Relaxed structures: amorphous Hf67Al33 oxynitride with 14% N

A learned potential made each cell by melting and quenching, and DFT then relaxed it at 0 K.

A cell of the glass, with its volume free (Al13Hf25N9O56), relaxed in r2SCAN+rVV10:
103
Lattice="10.7486 0 0 0 10.7486 0 0 0 10.7486" pbc="T T T"
O 1.62 9.859 0.205
O 0.333 6.268 0.261
Hf 3.682 7.165 0.374
Al 0.95 8.175 0.396
O 10.43 0.829 0.508
Hf 6.409 1.768 0.546
Hf 6.607 6.593 0.616
N 7.149 8.556 0.741
O 4.749 2.668 0.772
Al 1.505 0.816 0.915
O 9.967 3.634 0.863
O 10.027 8.535 0.898
Al 8.644 9.622 0.956
O 5.737 10.69 1.115
Hf 1.02 4.462 1.197
Al 4.447 4.231 1.383
N 8.203 5.59 1.436
O 2.082 7.628 1.706
O 1.11 2.452 1.874
O 7.724 2.588 1.885
N 4.904 7.466 2.006
Hf 9.72 1.802 2.165
O 2.903 4.321 2.182
O 8.589 0.002 2.318
O 2.649 0.565 2.295
Hf 9.586 6.981 2.288
O 5.653 4.866 2.493
Hf 6.162 9.023 2.578
O 0.346 5.55 2.794
Hf 7.607 4.368 3.064
N 8.178 8.313 3.211
Hf 2.635 2.46 3.324
Al 1.752 7.748 3.446
O 10.592 0.758 3.646
O 4.573 2.321 3.6
O 0.045 8.229 3.562
O 5.085 10.411 3.742
Al 3.308 10.522 3.709
O 9.455 3.273 3.811
Hf 4.726 6.229 3.88
O 8.956 5.79 4.042
Hf 9.447 9.875 4.112
Al 10.545 4.666 4.234
O 2.646 9.049 4.297
O 5.828 7.852 4.405
O 7.023 2.965 4.52
O 1.492 3.687 4.479
N 2.673 6.553 4.546
O 6.579 5.491 4.653
Hf 5.858 1.296 4.76
O 2.633 0.989 4.875
Hf 7.696 7.244 4.935
O 7.966 0.685 4.983
Al 8.73 2.303 5.255
O 4.282 4.711 5.435
O 8.34 8.989 5.845
O 10.718 9.897 5.785
Hf 2.305 4.956 5.856
O 0.058 5.123 5.899
O 10.36 2.047 6.172
Hf 6.223 4.203 6.188
Hf 2.935 8.036 6.187
Hf 1.171 0.68 6.289
O 5.347 2.441 6.413
O 5.732 0.03 6.482
O 8.257 3.582 6.53
O 4.686 7.52 6.779
Al 7.286 10.043 6.849
O 7.657 6.616 6.924
O 2.364 9.688 7.076
Hf 10.137 3.8 7.314
O 2.069 6.512 7.255
Al 9.934 9.58 7.348
O 8.604 0.053 7.704
O 2.641 1.407 7.715
O 1.52 3.892 7.72
Hf 4.736 1.193 7.943
O 5.652 5.01 7.942
Hf 6.008 7.068 8.196
O 9.958 8.068 8.184
O 6.802 8.965 8.209
N 0.327 0.044 8.283
Al 8.832 6.77 8.302
N 9.928 5.349 8.679
O 4.194 3.015 8.87
Al 2.425 2.876 8.997
Hf 1.122 5.913 9.009
O 9.453 2.825 9.054
O 4.236 10.288 9.093
Hf 2.197 10.395 9.074
Hf 9.568 0.892 9.335
O 6.18 1.097 9.337
Al 5.338 4.19 9.49
N 7.529 6.314 9.57
O 2.074 7.649 9.77
O 5.083 7.914 9.891
Hf 6.126 9.777 10.007
O 2.102 1.512 10.132
O 6.908 3.577 10.122
O 1.936 4.362 10.1
Hf 8.705 4.536 10.261
O 8.097 10.716 10.407
N 4.668 5.419 10.721

A cell of the glass, with its volume free (Al11Hf25N9O53), relaxed in r2SCAN+rVV10:
98
Lattice="10.5795 0 0 0 10.5795 0 0 0 10.5795" pbc="T T T"
Hf 2.348 0.671 0.308
Al 4.728 6.303 0.349
Hf 1.397 7.257 0.322
O 3.386 7.545 0.293
O 6.409 2.158 0.619
O 1.547 5.18 0.63
Hf 8.495 8.689 0.561
O 3.455 2.257 0.841
Al 8.098 1.271 0.885
Hf 10.461 3.76 0.942
O 6.289 5.32 0.872
N 4.239 10.218 0.856
Al 2.971 4.021 1.033
O 1.676 9.278 1.063
O 9.457 10.361 1.178
O 10.258 7.713 1.558
O 8.907 2.626 1.737
Hf 5.099 1.17 1.89
O 7.129 0.272 2.014
O 5.033 7.185 2.038
O 7.754 7.43 2.091
Hf 3.679 8.678 2.142
Al 0.333 9.937 2.075
O 1.289 0.85 2.177
O 9.391 5.022 2.302
Al 6.45 6.232 2.35
O 1.426 3.572 2.487
O 3.802 4.58 2.487
Al 9.274 6.726 2.681
O 2.194 7.149 2.879
O 5.175 10.161 3.29
O 6.402 2.423 3.363
O 3.861 1.923 3.472
Hf 8.247 3.58 3.51
O 6.671 4.993 3.587
Hf 1.83 1.99 3.743
O 0.059 9.44 3.729
O 2.747 9.567 3.745
Hf 2.284 5.191 3.785
Hf 7.052 0.461 4.052
Hf 4.921 3.689 4.083
O 8.706 1.635 4.335
O 8.975 6.745 4.47
Hf 1.41 8.19 4.579
O 8.191 9.546 4.685
O 9.874 4.001 4.753
O 3.942 5.629 4.817
O 0.95 6.219 4.965
O 2.269 3.537 5.053
N 5.509 8.175 5.119
Hf 4.312 9.793 5.094
N 0.588 1.449 5.314
Al 9.959 5.612 5.46
Hf 9.927 10.405 5.478
Hf 7.408 7.804 5.552
O 5.821 0.487 5.68
O 7.796 3.531 5.826
Al 9.291 2.529 5.906
N 5.034 3.128 5.943
O 2.916 8.237 5.896
Hf 4.488 6.844 6.388
N 0.404 8.919 6.414
O 3.188 0.354 6.488
N 6.585 6.283 6.687
O 8.745 0.885 6.853
Hf 1.514 2.382 6.977
Hf 6.378 4.222 7.014
Hf 4.768 1.572 7.194
O 9.8 5.966 7.222
O 10.189 3.113 7.349
N 7.942 8.548 7.42
O 4.419 5.223 7.597
Hf 2.223 9.304 7.67
O 1.609 4.441 8.022
O 4.073 8.321 7.959
O 0.91 0.74 8.054
O 3.227 2.556 8.131
Hf 10.023 8.016 8.055
O 5.689 0.059 8.346
Al 10.461 4.619 8.25
Hf 7.715 10.45 8.316
O 5.947 2.727 8.417
Al 3.282 4.323 8.55
Hf 7.189 6.836 8.616
O 7.212 4.853 8.892
N 1.228 7.879 8.994
O 9.602 9.761 9.181
O 3.025 10.312 9.233
Al 10.225 0.936 9.29
Hf 4.847 9.273 9.611
O 8.523 1.353 9.693
O 8.857 7.268 9.731
O 5.667 7.307 9.765
O 9.876 4.502 9.859
O 6.992 9.462 10.116
Hf 6.024 3.784 10.153
N 4.069 4.639 10.218
O 0.634 1.922 10.447

A cell of the glass, with its volume free (Al13Hf25N9O56), relaxed in r2SCAN+rVV10:
103
Lattice="10.6688 0 0 0 10.6688 0 0 0 10.6688" pbc="T T T"
O 1.554 0.715 0.082
O 6.112 1.717 0.153
O 7.141 4.334 0.218
O 4.52 4.646 0.184
O 9.228 5.957 0.413
Hf 10.625 10.066 0.525
Al 3.031 10.603 0.538
N 6.518 9.928 0.601
O 4.516 8.325 0.665
O 8.904 0.511 0.876
O 7.031 6.893 0.909
O 9.744 8.302 0.884
Al 0.787 2.117 1.084
N 2.199 3.318 1.339
O 4.018 0.991 1.587
Hf 3.11 7.287 1.629
O 2.296 9.381 1.629
Al 5.833 0.677 1.673
O 1.124 6.839 1.726
Hf 6.044 5.095 1.797
Al 8.721 7.103 1.787
N 9.893 3.236 1.936
Hf 6.126 8.548 2.073
O 0.352 0.681 2.2
Al 3.636 2.556 2.232
O 7.039 1.589 2.61
O 5.106 3.422 2.575
Hf 9.071 1.398 2.739
O 5.016 6.766 2.666
Al 1.868 4.146 2.954
O 2.864 5.609 3.003
O 7.895 8.246 2.988
O 5.429 10.123 3.072
N 7.324 4.764 3.278
O 9.638 6.511 3.255
Al 1.932 9.593 3.358
O 2.783 7.988 3.619
O 2.739 2.791 3.8
Hf 9.287 4.38 3.804
O 0.409 8.826 3.771
Hf 1.001 6.772 3.966
Hf 6.533 2.97 4.115
O 0.69 4.668 4.13
O 8.998 10.513 4.127
O 2.954 10.648 4.367
N 8.631 2.523 4.512
Hf 9.184 8.558 4.55
Hf 4.152 6.626 4.634
Al 4.73 10.31 4.749
O 5.489 1.349 4.925
Al 2.304 1.523 4.947
O 0.621 1.353 4.958
O 5.028 8.487 5.007
O 4.452 4.651 5.267
O 2.381 6.238 5.51
O 10.378 7.165 5.624
Hf 9.553 1.016 5.734
O 9.078 4.722 5.967
O 7.712 8.809 6.051
O 6.562 3.556 6.178
Hf 2.605 4.282 6.3
O 2.895 2.217 6.468
Al 6.043 1.185 6.62
O 5.109 6.617 6.642
O 10.103 9.721 6.552
N 4.821 10.406 6.787
O 7.771 1.152 6.886
Al 5.375 4.78 6.87
Hf 5.861 8.551 6.915
Hf 10.142 5.863 7.19
O 10.04 2.248 7.367
Hf 8.255 3.358 7.384
O 1.058 4.805 7.407
O 2.397 8.104 7.461
N 3.704 4.759 7.938
Hf 8.652 9.066 7.916
O 5.431 2.049 8.039
Hf 0.93 9.225 8.041
O 1.554 0.486 8.056
Hf 3.604 1.01 8.095
O 7.515 7.407 8.176
Hf 3.537 6.79 8.345
O 6.381 4.736 8.41
O 10.184 7.628 8.442
Al 0.07 1.342 8.713
N 9.009 4.914 8.676
O 6.861 9.847 8.657
O 5.053 7.965 8.81
N 9.732 10.446 9.179
O 8.069 2.524 9.343
O 3.485 2.53 9.525
Hf 7.539 6.008 9.574
Hf 5.592 3.251 9.711
O 3.963 10.386 9.702
Hf 7.679 0.584 9.985
O 1.182 8.782 9.994
Al 5.351 9.267 9.982
O 0.08 2.455 10.071
Hf 2.602 4.243 10.137
O 0.654 4.904 10.231
O 2.651 6.484 10.186
Hf 0.382 6.9 10.55
Hf 9.403 3.887 10.587

A cell of the glass, with its volume free (Al13Hf25N9O56), relaxed in r2SCAN+rVV10:
103
Lattice="10.7043 0 0 0 10.7043 0 0 0 10.7043" pbc="T T T"
O 7.527 10.35 0.089
Al 1.528 5.708 0.191
O 5.884 3.668 0.287
Hf 9.774 3.8 0.258
Al 4.175 4.075 0.324
O 10.184 5.866 0.259
N 9.091 8.34 0.322
O 3.457 5.694 0.368
N 1.197 3.954 0.504
O 4.88 0.962 0.633
Al 6.69 1.135 0.59
O 2.148 1.595 1.158
O 1.294 7.138 1.231
Al 7.104 4.413 1.346
Al 10.26 7.318 1.288
O 9.984 0.098 1.485
O 4.496 7.916 1.463
Al 2.696 8.119 1.559
Al 6.1 7.287 1.674
N 2.645 9.975 1.699
Al 3.826 1.57 1.916
O 3.707 3.373 1.944
Hf 8.393 9.556 1.89
Al 1.023 0.326 1.973
N 8.604 3.548 1.996
O 6.218 5.65 2.338
N 7.151 0.859 2.368
Hf 1.621 3.47 2.463
O 7.139 8.135 2.751
O 9.966 8.098 2.798
Hf 8.875 1.817 2.987
O 0.354 1.889 2.967
O 1.079 5.163 3.249
O 2.737 7.76 3.382
N 4.122 1.134 3.665
Hf 3.48 9.754 3.713
O 1.074 10.285 3.693
Al 5.562 5.509 3.972
O 5.415 9.484 4.111
O 3.86 5.175 4.201
N 8.594 9.985 4.159
Hf 6.201 0.718 4.322
O 6.035 3.868 4.276
O 2.164 2.925 4.425
Hf 2.103 6.276 4.504
Hf 10.331 8.904 4.569
N 7.954 1.834 4.811
Hf 4.136 3.102 4.808
Hf 7.17 8.584 4.787
Hf 1.236 1.217 4.931
O 6.286 6.551 5.213
O 0.486 7.222 5.361
O 2.864 9.457 5.521
O 10.368 2.075 5.668
O 8.773 7.783 5.729
Hf 7.329 3.472 5.818
O 5.427 1.972 5.874
O 9.059 4.528 5.99
O 0.02 10.285 6.115
O 6.894 10.262 6.102
Hf 8.836 0.613 6.408
O 2.959 6.551 6.404
O 2.397 1.179 6.595
O 3.558 3.688 6.673
Hf 9.81 6.328 6.702
Al 3.325 8.273 6.701
O 0.759 5.019 6.81
O 5.084 8.377 6.97
Hf 10.395 3.262 7.333
Hf 6.138 6.47 7.307
O 8.138 2.418 7.391
O 6.178 4.262 7.412
Hf 3.803 2.019 7.943
Hf 2.572 5.011 7.863
O 7.999 5.797 7.942
O 2.085 8.758 7.869
Hf 1.23 10.644 7.852
O 10.292 1.172 8.063
Hf 6.292 9.82 8.097
O 8.251 10.44 8.217
O 5.331 0.894 8.439
O 1.41 3.266 8.438
O 7.077 7.945 8.418
O 4.514 6.089 8.472
O 10.158 7.31 8.452
O 9.452 3.945 8.944
Hf 7.403 3.672 8.972
Al 1.059 8.011 9.137
N 2.493 0.906 9.233
O 1.699 6.288 9.22
O 3.63 3.459 9.449
O 0.303 9.696 9.452
O 4.938 9.239 9.589
Hf 8.424 6.94 9.732
Hf 9.383 0.245 9.9
Al 1.573 2.404 10.114
Hf 4.457 7.291 10.074
O 7.832 2.07 10.193
O 2.676 8.385 10.338
O 10.544 1.903 10.477
O 7.913 4.998 10.542
Hf 3.508 10.354 10.473
O 6.391 7.014 10.687

A cell of the glass, with its volume free (Al11Hf25N9O53), relaxed in r2SCAN+rVV10:
98
Lattice="10.5248 0 0 0 10.5248 0 0 0 10.5248" pbc="T T T"
O 1.125 1.509 0.057
O 10.258 6.635 0.446
Hf 2.838 0.48 0.507
O 4.016 2.115 0.47
Hf 1.684 5.505 0.606
N 5.602 7.939 0.607
N 8.522 9.426 0.704
O 6.009 0.032 1.035
O 1.046 9.578 0.997
Al 6.665 6.522 1.089
O 3.659 5.054 1.218
O 8.688 4.306 1.419
Al 9.442 7.918 1.403
O 9.415 1.271 1.586
Hf 4.929 3.513 1.638
O 3.55 9.498 1.643
Hf 10.295 3.111 1.724
O 2.237 7.029 1.905
Al 5.231 9.122 2.032
O 7.989 7.125 2.059
Hf 7.649 0.512 2.19
O 6.12 5.219 2.162
Al 2.049 8.718 2.17
O 2.465 1.3 2.405
O 1.284 4.399 2.356
O 6.301 2.198 2.531
Hf 3.822 6.123 2.938
O 10.058 8.265 3.03
O 6.72 9.401 3.172
Hf 7.823 4.381 3.362
O 4.698 7.904 3.41
N 9.717 3.474 3.715
O 4.239 4.294 3.658
O 2.046 9.094 3.924
O 4.565 0.068 4.002
Hf 8.04 7.872 4.003
O 7.982 1.116 4.144
O 0.383 0.411 4.211
Hf 2.478 0.769 4.262
O 2.299 6.206 4.254
Al 0.2 9.198 4.409
N 8.11 5.928 4.533
Hf 5.903 1.57 4.571
Hf 1.144 4.496 4.566
Al 5.246 9.085 4.689
O 6.625 3.482 4.854
Hf 9.734 1.846 5.018
O 1.418 2.451 5.106
O 9.066 9.154 5.145
O 4.148 2.359 5.258
O 6.58 8.201 5.423
O 0.177 5.805 5.635
Hf 4.938 4.329 5.728
Hf 2.51 7.627 5.669
N 4.237 6.247 6.097
O 0.786 8.726 6.062
O 4.175 8.831 6.162
O 6.066 0.495 6.293
O 2.473 4.408 6.307
O 2.811 0.469 6.398
O 9.475 3.471 6.373
Hf 8.899 5.53 6.393
O 9.21 0.796 6.756
O 6.688 5.39 6.801
Hf 2.737 2.464 6.895
Hf 5.753 7.229 6.996
Hf 9.545 9.089 7.144
O 8.722 7.329 7.242
O 2.069 7.165 7.562
Hf 7.406 0.957 7.718
N 4.592 3.607 7.734
Hf 4.177 10.285 7.796
O 0.963 2.576 7.974
O 7.399 2.905 8.03
Hf 3.271 5.483 8.067
Hf 9.53 3.034 8.346
O 5.551 8.74 8.446
O 8.001 9.671 8.44
O 8.839 4.926 8.562
O 3.269 1.515 8.728
Hf 6.533 4.725 8.774
N 5.016 6.251 8.808
O 0.256 9.201 8.876
O 5.727 0.792 8.989
Al 1.788 8.285 8.965
Al 4.762 2.418 9.317
O 9.007 1.38 9.376
N 3.218 9.373 9.36
Al 1.49 2.924 9.609
O 2.585 4.268 9.576
Al 4.331 7.75 9.757
O 2.596 6.897 9.866
Hf 6.733 9.441 10.06
O 7.474 5.91 10.213
O 5.839 3.552 10.293
N 0.104 3.993 10.276
Hf 10.07 0.013 10.424
Al 9.182 5.268 10.403

A cell of the glass, with its volume free (Al13Hf25N9O56), relaxed in r2SCAN+rVV10:
103
Lattice="10.7316 0 0 0 10.7316 0 0 0 10.7316" pbc="T T T"
N 6.194 6.489 0.258
O 5.344 3.918 0.433
O 6.628 0.879 0.459
Hf 1.244 1.464 0.455
Hf 10.576 4.453 0.611
Hf 4.328 5.827 0.619
Al 4.929 0.371 0.661
O 6.995 9.067 0.749
O 2.424 10.509 0.806
Hf 8.394 10.544 0.864
O 1.542 3.457 1.029
O 1.298 7.919 1.021
O 10.243 0.728 1.312
O 4.022 1.709 1.449
O 9.73 6.415 1.462
Hf 7.707 7.213 1.538
Al 7.792 3.949 1.705
O 3.701 7.472 1.752
Al 4.935 3.106 1.924
O 8.877 8.886 2.247
O 4.853 10.171 2.236
O 9.486 3.74 2.277
O 3.806 4.398 2.426
O 1.559 1.603 2.565
O 6.568 2.946 2.598
O 7.65 5.462 2.602
O 1.03 5.384 2.68
Al 4.781 8.501 2.782
Hf 3.014 0.143 2.855
O 8.164 0.532 2.925
Hf 2.024 3.675 3.022
Hf 1.637 7.616 2.991
O 1.183 9.712 3.165
Hf 10.502 0.384 3.34
N 6.371 7.852 3.401
Hf 9.682 5.539 3.51
O 3.386 8.993 3.889
Hf 7.784 9.456 3.921
O 3.91 1.403 4.088
O 10.72 7.351 4.126
Hf 6.94 1.793 4.296
O 2.808 6.684 4.534
O 9.61 9.861 4.708
O 0.602 1.513 4.75
O 6.427 10.683 4.922
O 2.785 3.775 4.998
O 8.301 6.183 5.039
N 10.274 4.462 5.094
O 8.576 2.103 5.193
Hf 6.446 6.903 5.276
Al 3.434 5.328 5.517
Al 3.117 8.207 5.499
O 5.832 2.693 5.674
O 7.594 8.601 5.84
Hf 3.738 2.089 5.924
Hf 10.338 2.66 5.914
Hf 10.321 8.344 5.948
N 5.253 5.366 6.02
Al 9.203 5.371 6.344
N 4.731 8.135 6.324
O 1.62 8.784 6.302
Hf 5.981 9.688 6.71
O 4.571 0.443 6.94
Al 6.101 3.782 7.139
O 2.773 6.019 7.066
N 10.259 6.662 7.074
O 2.189 1.397 7.166
O 4.263 3.197 7.55
O 10.284 9.672 7.52
O 0.711 3.738 7.597
N 8.148 4.453 7.571
O 9.958 1.688 7.739
Hf 4.673 6.47 7.815
Hf 0.981 5.696 8.049
Al 1.297 9.52 7.999
N 6.553 7.278 8.114
Al 3.472 0.745 8.392
Al 0.997 2.129 8.44
O 6.793 2.441 8.415
O 6.583 10.073 8.605
O 5.657 4.826 8.699
O 2.894 9.854 8.669
Hf 8.758 2.935 8.916
Al 9.784 10.723 8.867
O 1.218 8.106 9.147
Hf 7.456 5.803 9.199
O 0.738 0.412 9.282
Al 6.59 0.967 9.365
O 2.501 2.143 9.523
Hf 4.243 3.335 9.532
O 8.462 0.941 9.635
O 4.771 1.213 9.594
O 4.085 7.328 9.675
N 0.064 5.71 9.824
O 3.178 4.954 9.935
Hf 6.073 8.375 9.866
O 10.602 2.774 10.023
O 8.399 7.256 10.21
O 9.582 9.515 10.212
Hf 10.396 7.6 10.525
Hf 2.766 8.766 10.458
O 4.629 9.581 10.536
O 8.28 4.084 10.659
